Relaxed point defects in Cs3TiS3 (P-1)

Each is one defect in a periodic cell, named by the atoms that it adds and removes. Nearby atoms may have rearranged, and its site needn't be the most stable one. Unless it was free, the lattice is the bulk crystal's, which may come from another functional.

Cs in place of one S atom (Cs25S23Ti8, charge +2, atomic moments summing to 1 μB), loosely relaxed in r2SCAN:
56
Lattice="1.714 -9.3929 7.9195 -9.7534 -1.8068 7.9826 -1.0268 -12.9458 -8.0092" pbc="T T T"
S -1.066 -12.837 -5.342
Ti -2.388 -14.812 -5.196
Cs -1.661 -8.591 -4.042
Ti -1.315 -13.067 -3.043
S -2.023 -15.297 -2.872
S -2.042 -5.857 -2.024
S -7.437 -13.363 -1.911
S -2.092 -11.401 -1.712
Cs -4.416 -17.266 -1.184
Cs -1.377 -20.99 -0.053
Cs -4.434 -13.513 -0.059
Cs -3.313 -8.627 -0.04
Cs -0.391 -16.258 0.17
Cs -3.405 -4.9 1.109
Cs -0.486 -12.3 1.287
Cs -8.799 -12.25 1.256
S -5.535 -10.647 1.575
S -0.421 -3.502 1.552
S -2.677 -18.289 1.77
S -0.382 -8.868 1.905
S -5.885 -16.271 2.08
S -2.522 -14.575 2.696
Ti -6.611 -9.044 2.843
Ti -3.735 -16.582 2.906
S -5.257 -7.103 2.892
Cs -8.669 -18.779 3.436
Cs -5.763 -12.982 3.797
Cs -2.913 -10.328 3.895
Cs -3.165 -21.063 4.019
Cs -6.123 -3.136 3.972
Cs -0.946 -6.347 4.144
Ti -2.441 -14.954 5.028
S -6.614 -9.607 5.145
Cs -7.133 -16.126 5.197
Ti -5.423 -7.562 5.181
S -3.728 -16.915 5.255
S -8.855 -20.695 6.233
S -3.487 -13.252 6.186
S -3.355 -7.838 6.182
S -6.498 -5.874 6.316
Cs -5.587 -19.359 6.705
Cs -0.406 -11.809 6.675
Cs -8.709 -11.713 6.802
Cs -8.783 -8.016 7.864
Cs -4.771 -10.603 8.039
Cs -7.776 -3.142 7.997
Cs -5.338 -15.316 8.318
Cs -4.709 -6.839 9.191
S -7.065 -12.764 9.701
S -6.986 -18.093 9.802
S -1.757 -10.906 10
S -6.779 -9.069 10.74
Ti -8.067 -11.031 10.857
Cs -7.464 -15.473 12.055
Ti -6.79 -9.472 13.085
S -8.087 -11.429 13.184

Ti in place of one Cs atom (Cs23S24Ti9, charge +1), relaxed in r2SCAN:
56
Lattice="1.714 -9.3929 7.9195 -9.7534 -1.8068 7.9826 -1.0268 -12.9458 -8.0092" pbc="T T T"
Ti -2.483 -14.727 -4.859
S -1.199 -12.761 -4.834
Cs -1.681 -8.625 -4.053
Cs -4.813 -11.833 -3.553
S -2.619 -15.002 -2.471
Ti -1.087 -13.181 -2.474
S -7.532 -13.296 -1.925
Cs -4.474 -17.409 -1.2
S -2.254 -11.668 -1.103
Ti -2.883 -13.836 -0.372
Cs -8.802 -16.106 0.009
Cs -3.443 -8.618 -0.018
Cs -0.179 -16.285 0.061
Cs -3.55 -4.825 1.021
Cs -8.84 -12.259 1.159
Cs -0.024 -12.498 1.507
S -2.577 -18.341 1.648
S -5.707 -10.742 1.59
S -0.316 -8.918 1.778
S -5.896 -16.595 1.952
S -0.443 -3.432 1.954
S -2.706 -14.458 2.122
Ti -3.716 -16.604 2.599
Ti -6.699 -9.095 2.804
S -5.404 -7.096 2.756
Cs -2.972 -10.483 3.618
Cs -6.086 -13.573 3.71
Cs -8.439 -17.981 3.921
Cs -6.014 -3.028 4.035
Cs -0.801 -6.357 4.06
Ti -2.382 -14.786 4.563
S -3.498 -16.822 4.935
S -6.709 -9.545 5.133
Ti -5.408 -7.577 5.088
S -0.273 -15.013 5.448
S -3.404 -13.193 5.859
S -3.319 -7.926 6.003
S -8.649 -15.24 6.126
S -8.915 -20.712 6.207
S -6.451 -5.921 6.316
Cs -5.691 -19.189 6.634
Cs -0.292 -11.783 6.713
Cs -8.698 -11.828 6.752
Cs -5.582 -15.368 7.777
Cs -4.672 -10.624 7.838
Cs -8.81 -7.914 7.909
Cs -0.319 -8.096 7.979
Cs -4.605 -7.022 9.224
S -6.809 -12.625 9.616
S -7.073 -18.157 9.826
S -1.729 -10.808 10.028
S -6.852 -8.954 10.727
Ti -7.997 -11.001 10.757
Cs -7.151 -15.396 11.912
Ti -6.832 -9.434 13.042
S -8.058 -11.454 13.081

Ti in place of one Cs atom (Cs23S24Ti9, charge -1), loosely relaxed in r2SCAN:
56
Lattice="1.714 -9.3929 7.9195 -9.7534 -1.8068 7.9826 -1.0268 -12.9458 -8.0092" pbc="T T T"
S -1.299 -12.704 -5.322
Ti -2.504 -14.718 -5.222
Ti -1.404 -13.079 -2.993
S -2.54 -15.136 -2.888
S -7.479 -13.442 -1.977
S -1.82 -6.003 -1.979
S -2.493 -11.38 -1.893
Cs -4.577 -17.213 -1.31
Cs -4.486 -13.6 -0.17
Cs -1.287 -20.779 -0.121
Cs -9.026 -15.862 -0.067
Cs -0.395 -16.227 -0.034
Cs -3.334 -8.738 0.046
Cs -0.676 -12.119 1.046
Cs -3.65 -4.944 0.965
S -2.998 -18.144 1.514
S -0.279 -8.699 1.748
S -0.333 -3.447 1.681
S -8.446 -9.506 2.199
S -5.007 -11.436 2.509
S -2.196 -14.609 2.586
S -5.194 -7.482 2.75
Cs -8.084 -12.959 2.844
S -5.866 -15.392 2.889
Ti -3.723 -16.413 3.041
Ti -6.327 -9.528 3.166
Ti -4.176 -13.702 3.507
Cs -0.218 -18.138 3.675
Cs -6.099 -2.99 3.739
Cs -3.39 -20.98 3.758
Cs -8.453 -17.645 3.852
Cs -0.785 -6.065 4.011
Cs -2.434 -10.049 4.15
Ti -2.266 -15.14 4.924
Ti -5.425 -7.449 5.111
S -3.454 -17.242 5.266
S -6.651 -9.389 5.478
S -3.551 -13.324 5.834
S -8.72 -20.469 5.899
S -9.098 -15.112 5.976
S -6.597 -5.641 6.01
S -3.393 -7.603 6.201
Cs -0.161 -12.047 6.603
Cs -8.837 -11.657 6.597
Cs -5.882 -15.416 6.991
Cs -5.508 -19.655 7.094
Cs -4.754 -10.737 7.882
Cs -8.704 -7.855 7.877
Cs -5.065 -6.565 9.092
S -7.136 -12.861 9.627
S -1.8 -10.871 9.683
S -6.53 -9.204 10.594
Ti -8.018 -11.023 10.733
Cs -7.387 -15.895 11.649
Ti -6.771 -9.395 12.94
S -8.275 -11.226 13.089

Ti in place of one Cs atom (Cs23S24Ti9, charge -3), loosely relaxed in r2SCAN:
56
Lattice="1.714 -9.3929 7.9195 -9.7534 -1.8068 7.9826 -1.0268 -12.9458 -8.0092" pbc="T T T"
S -1.158 -12.739 -5.471
Ti -2.328 -14.752 -5.14
Cs -1.71 -8.423 -4.059
Ti -0.763 -13.254 -3.217
S -2.099 -15.183 -2.814
S -7.333 -13.177 -2.004
S -1.599 -11.426 -1.972
S -1.987 -5.717 -1.958
Cs -4.31 -17.233 -1.155
Cs -3.045 -8.706 -0.147
Cs -1.56 -20.974 0.067
Cs -0.446 -16.276 0.072
Cs -8.855 -15.997 0.096
Cs -4.394 -13.315 0.164
Cs -0.14 -12.412 0.923
Cs -3.464 -4.854 1.122
Cs -8.572 -12.249 1.377
S -5.631 -10.325 1.484
S -5.838 -16.076 1.687
S -0.366 -3.565 1.653
S -2.788 -18.242 1.828
S -0.432 -9.129 2.096
S -2.333 -14.515 2.728
Ti -6.752 -8.815 2.826
S -5.627 -6.738 2.861
Ti -3.81 -16.396 3.087
Ti -6.769 -15.591 3.735
Cs -8.761 -18.636 3.906
Cs -3.281 -10.7 3.891
Cs -0.851 -6.366 4.045
Cs -6.042 -3.116 3.988
Cs -2.853 -20.991 4.115
Ti -2.457 -14.855 5.078
S -6.725 -9.333 5.145
Ti -5.486 -7.352 5.132
S -3.405 -17.006 5.349
S -8.284 -15.601 5.614
S -3.376 -7.734 6.026
Cs -7.885 -12.288 6.07
S -3.45 -13.113 6.288
S -8.959 -20.967 6.393
S -6.544 -5.748 6.403
Cs -5.893 -19.061 6.592
Cs -0.319 -11.74 6.769
Cs -5.513 -15.403 7.783
Cs -8.799 -8.159 7.853
Cs -4.691 -10.405 8.045
Cs -4.847 -6.595 9.307
S -6.889 -12.648 9.527
S -7.178 -18.004 9.856
S -1.77 -10.881 10.02
Ti -8.001 -11.082 10.821
S -6.932 -8.976 10.769
Cs -7.46 -15.287 12.032
S -7.785 -11.648 13.096
Ti -6.755 -9.525 13.085

Ti in place of one S atom (Cs24S23Ti9, charge -2), loosely relaxed in r2SCAN:
56
Lattice="1.714 -9.3929 7.9195 -9.7534 -1.8068 7.9826 -1.0268 -12.9458 -8.0092" pbc="T T T"
Ti -2.349 -14.716 -5.054
Ti -1.359 -12.313 -4.473
Cs -1.608 -8.439 -4.126
S -2.089 -15.549 -2.823
Ti -0.89 -13.469 -2.72
S -2.104 -11.427 -2.233
S -7.4 -13.301 -1.998
S -2.006 -5.828 -1.964
Cs -4.339 -17.385 -1.207
Cs -4.355 -13.55 -0.154
Cs -3.362 -8.717 -0.089
Cs -8.768 -16.065 -0.017
Cs -0.279 -16.296 0.068
Cs -0.391 -12.362 1.112
Cs -8.731 -12.3 1.11
Cs -3.384 -4.838 1.169
S -0.232 -3.425 1.614
S -2.677 -18.329 1.735
S -5.592 -10.865 1.676
S -0.375 -8.922 1.824
S -5.764 -16.272 1.861
S -2.385 -14.608 2.651
S -5.303 -7.19 2.725
Ti -3.679 -16.574 2.835
Ti -6.615 -9.152 2.865
Cs -8.422 -17.884 3.825
Cs -3.286 -21.063 3.903
Cs -2.936 -10.517 3.856
Cs -6.009 -3.072 3.918
Cs -0.708 -6.127 3.985
Cs -6.241 -13.726 4.096
Ti -2.386 -14.934 5.001
Ti -5.401 -7.555 5.058
S -3.666 -16.911 5.182
S -6.67 -9.542 5.2
S -3.317 -7.856 6.032
S -8.808 -20.707 6.117
S -3.432 -13.214 6.132
S -6.466 -5.814 6.166
S -8.472 -15.477 6.347
Cs -8.666 -11.938 6.628
Cs -5.756 -19.14 6.664
Cs -0.295 -11.739 6.808
Cs -8.747 -7.969 7.88
Cs -0.323 -8.009 7.886
Cs -5.547 -15.429 7.984
Cs -4.705 -10.587 7.993
Cs -4.821 -6.759 9.119
S -6.975 -12.766 9.667
S -6.995 -18.217 9.86
S -1.768 -10.839 9.937
S -6.754 -9.062 10.631
Ti -8.035 -11.037 10.777
Cs -7.429 -15.476 11.967
Ti -6.751 -9.465 12.967
S -8.016 -11.447 13.109

Ti in place of one S atom (Cs24S23Ti9, charge -1, atomic moments summing to 2.4 μB), loosely relaxed in r2SCAN:
56
Lattice="1.714 -9.3929 7.9195 -9.7534 -1.8068 7.9826 -1.0268 -12.9458 -8.0092" pbc="T T T"
Ti -2.296 -14.711 -5.038
Ti -1.375 -12.336 -4.448
Cs -1.635 -8.411 -4.134
S -2.132 -15.607 -2.813
Ti -0.958 -13.539 -2.638
S -2.042 -11.408 -2.176
S -7.388 -13.299 -2.025
S -2.012 -5.83 -1.959
Cs -4.377 -17.387 -1.204
Cs -4.361 -13.543 -0.13
Cs -3.35 -8.716 -0.101
Cs -8.773 -16.043 -0.018
Cs -0.277 -16.319 0.086
Cs -8.695 -12.269 1.058
Cs -0.417 -12.348 1.123
Cs -3.363 -4.848 1.184
S -0.203 -3.418 1.598
S -2.68 -18.337 1.729
S -5.576 -10.843 1.674
S -0.372 -8.917 1.834
S -5.751 -16.268 1.857
S -2.374 -14.625 2.655
S -5.316 -7.181 2.731
Ti -3.678 -16.582 2.828
Ti -6.615 -9.148 2.861
Cs -8.399 -17.863 3.8
Cs -3.263 -21.056 3.923
Cs -2.94 -10.514 3.862
Cs -6.02 -3.079 3.901
Cs -0.683 -6.114 3.966
Cs -6.252 -13.716 4.069
Ti -2.385 -14.94 5.004
Ti -5.406 -7.556 5.06
S -3.665 -16.913 5.171
S -6.654 -9.552 5.192
S -3.326 -7.85 6.028
S -8.803 -20.697 6.103
S -3.436 -13.23 6.13
S -6.477 -5.833 6.167
S -8.537 -15.472 6.334
Cs -8.664 -11.914 6.637
Cs -5.75 -19.119 6.652
Cs -0.299 -11.766 6.792
Cs -0.332 -8.011 7.836
Cs -8.755 -7.969 7.881
Cs -5.561 -15.427 7.972
Cs -4.696 -10.592 7.995
Cs -4.832 -6.764 9.134
S -6.989 -12.758 9.66
S -6.993 -18.208 9.868
S -1.712 -10.85 9.955
S -6.758 -9.065 10.636
Ti -8.04 -11.036 10.776
Cs -7.44 -15.472 11.965
Ti -6.745 -9.456 12.969
S -8.011 -11.44 13.107

S in place of one Cs atom (Cs23S25Ti8, charge -1), loosely relaxed in r2SCAN:
56
Lattice="1.714 -9.3929 7.9195 -9.7534 -1.8068 7.9826 -1.0268 -12.9458 -8.0092" pbc="T T T"
S -1.039 -12.91 -5.299
Ti -2.403 -14.818 -5.19
Cs -1.453 -8.641 -4.057
Cs -4.679 -11.822 -3.693
Ti -1.018 -13.314 -2.97
S -2.396 -15.224 -2.871
S -1.895 -5.772 -2.095
S -7.425 -13.277 -1.863
S -1.87 -11.487 -1.864
Cs -4.317 -17.153 -0.968
Cs -2.744 -8.643 -0.336
Cs -0.443 -16.266 -0.043
Cs -8.768 -16.044 0.148
Cs -5.115 -13.251 1.024
Cs -0.358 -12.423 1.086
Cs -9.166 -12.232 1.054
S -5.406 -9.774 1.069
Cs -3.539 -4.977 1.072
S -0.391 -3.595 1.634
S -2.496 -18.466 1.8
S -0.283 -9.05 2.024
S -5.72 -16.562 2.124
S -2.355 -14.726 2.598
Ti -6.816 -9.427 2.799
Ti -3.571 -16.73 2.923
S -5.617 -6.975 3.012
S -7.013 -11.617 3.376
Cs -8.475 -18.058 3.693
Cs -3.365 -10.667 3.827
Cs -0.847 -6.249 3.985
Cs -5.939 -3.025 3.995
Ti -2.328 -14.991 4.948
S -3.371 -17.083 5.233
Ti -5.426 -7.329 5.229
S -6.747 -9.136 5.384
S -8.952 -20.752 6.008
S -8.756 -15.624 6.013
S -3.335 -7.762 6.029
S -3.418 -13.321 6.101
Cs -5.83 -19.115 6.441
Cs -8.171 -12.267 6.394
S -6.372 -5.684 6.446
Cs -0.319 -11.856 6.659
Cs -5.607 -15.544 7.691
Cs -4.703 -10.698 7.949
Cs -0.322 -8.16 7.921
Cs -8.753 -8.075 7.996
Cs -4.55 -6.943 9.265
S -6.857 -12.861 9.679
S -7.081 -18.196 9.785
S -1.756 -10.864 9.821
S -6.648 -9.183 10.671
Ti -7.917 -11.165 10.842
Cs -7.294 -15.469 11.996
Ti -6.742 -9.511 13.01
S -7.869 -11.571 13.172

S in place of one Cs atom (Cs23S25Ti8, charge -3), relaxed in r2SCAN:
56
Lattice="1.714 -9.3929 7.9195 -9.7534 -1.8068 7.9826 -1.0268 -12.9458 -8.0092" pbc="T T T"
S -1.365 -12.966 -5.042
Ti -2.524 -14.962 -4.949
Cs -1.024 -8.977 -4.464
Ti -1.186 -13.287 -2.764
S -2.365 -15.314 -2.589
S -1.979 -5.845 -2.109
S -2.186 -11.534 -1.639
Cs -4.361 -17.399 -1.123
Cs -3.296 -8.678 -0.244
Cs -0.129 -16.341 -0.035
Cs -4.752 -13.4 0.036
Cs -0.454 -20.721 0.055
Cs -8.726 -15.52 0.121
Cs -3.447 -4.981 1.011
Cs -0.33 -12.511 1.154
S -8.82 -12.537 1.482
S -2.478 -18.308 1.712
S -5.309 -10.39 1.845
S -0.415 -9 1.77
S -0.383 -3.586 1.771
S -5.68 -16.341 1.908
S -2.446 -14.567 2.6
Ti -3.578 -16.6 2.831
Ti -6.589 -8.846 2.97
S -5.385 -6.814 3.006
Cs -8.368 -17.718 3.678
Cs -6.447 -13.281 3.671
Cs -2.927 -21.038 3.904
Cs -6.059 -3.319 3.912
Cs -2.807 -10.502 3.958
Cs -0.946 -6.331 4.006
Ti -2.387 -14.977 4.927
S -3.644 -16.985 5.142
S -6.759 -9.445 5.256
Ti -5.441 -7.478 5.269
S -5.627 -22.691 5.37
S -8.832 -20.555 5.555
S -8.771 -15.276 6.024
S -3.424 -13.256 6.076
S -3.342 -7.884 6.184
S -6.49 -5.812 6.492
Cs -8.734 -11.862 6.685
Cs -0.289 -11.679 6.89
Cs -5.967 -19.816 7.293
Cs -5.656 -15.512 7.675
Cs -4.707 -10.663 7.948
Cs -8.841 -7.962 7.857
Cs -4.653 -6.865 9.354
S -6.988 -12.853 9.568
S -6.938 -17.729 9.961
S -1.849 -11.075 10.002
S -6.816 -9.177 10.305
Ti -8.054 -11.117 10.653
Cs -7.411 -15.278 12.15
Ti -6.747 -9.428 12.639
S -8.023 -11.405 13.009

S in place of one Ti atom (Cs24S25Ti7, charge -2), loosely relaxed in r2SCAN:
56
Lattice="1.714 -9.3929 7.9195 -9.7534 -1.8068 7.9826 -1.0268 -12.9458 -8.0092" pbc="T T T"
S -1.152 -12.935 -5.606
Cs -1.608 -8.662 -3.81
S -2.992 -15.772 -3.707
Cs -4.172 -11.978 -3.731
S -1.952 -5.803 -2.027
S -1.769 -12.919 -1.612
Cs -4.164 -17.497 -1.1
S -2.395 -11.05 -0.949
Cs -0.356 -15.915 -0.165
Cs -8.636 -16.018 -0.093
Cs -4.563 -13.487 0.086
Cs -3.574 -8.489 0.204
Cs -9.024 -12.121 1.013
Cs -3.451 -4.795 1.068
S -0.333 -3.436 1.121
Cs -0.201 -12.528 1.328
S -2.402 -18.4 1.808
S -5.916 -10.877 1.773
S -5.683 -16.513 1.965
S -0.329 -9.021 1.985
Ti -1.43 -1.85 2.336
S -2.437 -14.655 2.634
Ti -3.554 -16.705 2.877
S -5.383 -7.244 2.888
Ti -6.814 -9.15 2.975
Cs -3.1 -10.593 3.64
Cs -0.753 -6.139 3.81
Cs -8.835 -17.408 3.853
Cs -5.714 -2.857 3.937
Cs -6.108 -13.853 4.067
Ti -2.338 -14.97 4.969
S -3.482 -16.998 5.206
Ti -5.403 -7.625 5.193
S -6.784 -9.571 5.295
S -5.641 -22.404 5.818
S -8.92 -20.497 5.961
S -3.417 -13.24 6.045
S -3.275 -7.991 6.003
Cs -0.363 -11.707 6.277
S -6.312 -5.84 6.336
S -7.837 -15.644 6.389
Cs -8.798 -12.455 6.52
Cs -5.967 -18.763 6.63
Cs -0.264 -7.968 7.713
Cs -8.739 -8.165 7.82
Cs -4.854 -10.659 7.877
Cs -5.319 -15.313 8.156
S -1.73 -10.721 9.312
Cs -4.524 -6.976 9.357
S -6.842 -12.744 9.818
S -7.207 -18.163 10.06
S -6.815 -9.023 10.581
Ti -7.973 -11.039 10.865
Cs -7.246 -15.41 12.116
Ti -6.733 -9.257 12.922
S -7.865 -11.294 13.213

S in place of one Ti atom (Cs24S25Ti7, charge -3, atomic moments summing to 0.7 μB), relaxed in r2SCAN:
56
Lattice="1.714 -9.3929 7.9195 -9.7534 -1.8068 7.9826 -1.0268 -12.9458 -8.0092" pbc="T T T"
S -1.099 -12.91 -5.741
Cs -4.114 -12.047 -3.809
Cs -1.612 -8.653 -3.849
S -3.078 -15.832 -3.642
S -1.954 -5.811 -2.023
S -1.68 -12.83 -1.641
Cs -4.22 -17.532 -1.112
S -2.395 -10.989 -0.993
Cs -0.387 -15.933 -0.195
Cs -8.661 -16.067 -0.101
Cs -4.522 -13.517 0.011
Cs -3.561 -8.444 0.216
Cs -8.993 -12.166 1.003
Cs -3.405 -4.701 1.124
S -0.244 -3.547 1.199
Cs -0.224 -12.467 1.337
S -2.427 -18.385 1.798
S -5.871 -10.887 1.785
S -5.681 -16.489 1.944
S -0.342 -9.001 1.993
Ti -1.441 -1.865 2.368
S -2.42 -14.649 2.621
Ti -3.561 -16.687 2.871
S -5.397 -7.251 2.885
Ti -6.811 -9.172 2.974
Cs -3.072 -10.565 3.695
Cs -8.876 -17.387 3.835
Cs -0.718 -6.087 3.786
Cs -5.664 -2.81 3.91
Cs -6.098 -13.859 4.054
Ti -2.326 -14.951 4.96
S -3.501 -16.96 5.206
Ti -5.438 -7.65 5.183
S -6.8 -9.603 5.292
S -5.646 -22.423 5.828
S -8.91 -20.516 5.97
S -3.393 -13.218 6.041
S -3.318 -7.99 6.009
S -6.366 -5.881 6.322
S -7.833 -15.669 6.398
Cs -8.763 -12.455 6.521
Cs -0.31 -11.738 6.458
Cs -5.967 -18.785 6.629
Cs -0.308 -7.974 7.716
Cs -8.755 -8.175 7.837
Cs -4.851 -10.651 7.898
Cs -5.296 -15.288 8.157
S -1.834 -10.677 9.356
Cs -4.546 -6.964 9.369
S -6.868 -12.743 9.816
S -7.197 -18.183 10.042
S -6.808 -9.034 10.593
Ti -7.988 -11.032 10.872
Cs -7.275 -15.411 12.096
Ti -6.737 -9.283 12.932
S -7.887 -11.311 13.213
